Tetragonal ErSnO from first principles

ErSnO was derived from GdSnO (P4/nmm; itself a constructed crystal) by replacing Gd by Er.

We optimised the atoms and lattice with plane-wave PBEsol in our DFT code, keeping the symmetry. We then ran the hybrid HSE06 (our DFT code) and TASK (VASP) on the result. For comparison we relaxed it with the machine-learned potential MACE-MPA-0.

Computing times, on virtual CPUs of a shared AMD EPYC server
Method | k-points | One run
PBEsol (our DFT code) | 10×10×5 | 2.8 min on 1 CPU
TASK (VASP) | 10×10×5 | not given
r2SCAN (our DFT code) | 10×10×5 | 2.5 min on 1 CPU
HSE06 (our DFT code) | 8×8×4 | 2.8 min on 8 CPUs
MACE-MPA-0 | n/a | under 1 s on 1 CPU
One run is the wall time to compute the 6-atom cell from scratch, at fixed geometry with those k-points, plus any analysis of its bands, orbitals and charges, which differs between methods.

PBEsol: Without U the 4f levels lie too near the Fermi level. HSE06: An open 4f shell can settle in one of several states, which need not be the lowest. TASK: Without U the 4f levels lie too near the Fermi level. HSE06 tends to make a metal's bands too wide and its moments too large, so a GGA is often nearer to measurement. TASK is a meta-GGA for band gaps, whose exchange depends strongly on the kinetic energy density, with LDA correlation. The density of states is a broadened average over interpolated bands, and can be 20% or more from the value at the Fermi level itself. Bulk ErSnO was computed with parallel spins. At its relaxed geometry under PBEsol, the lower of two antiparallel starts ends within 15 meV per magnetic atom, so the true order is left open.

Tetragonal, P4/nmm (No. 129, origin choice 1), with a = 3.929 Å, c = 7.712 Å
O 2a (0, 0, 0)
Sn 2c (0, 1/2, 0.421)
Er 2c (1/2, 0, 0.133)

At 0 K, MACE-MPA-0 finds it unstable, with imaginary vibration in a supercell of 24 atoms (down to 28i cm⁻¹).

Property | Method and value
Formation energy (eV/atom) | PBEsol gives −2.139, MACE-MPA-0 gives −2.315
Spin moment per atom (μB) | PBEsol gives 0.92, HSE06 gives 1.01, TASK gives 0.93
Volume per atom (Å³) | PBEsol gives 19.84, MACE-MPA-0 gives 20.37
Bulk modulus (GPa) | MACE-MPA-0 gives 68
Density of states at E_F (states/eV per atom) | PBEsol gives 2.25, HSE06 gives 0.17, TASK gives 1.84

It has no band gap in PBEsol, and the states at the Fermi level are mainly Er f. It has none in HSE06 either.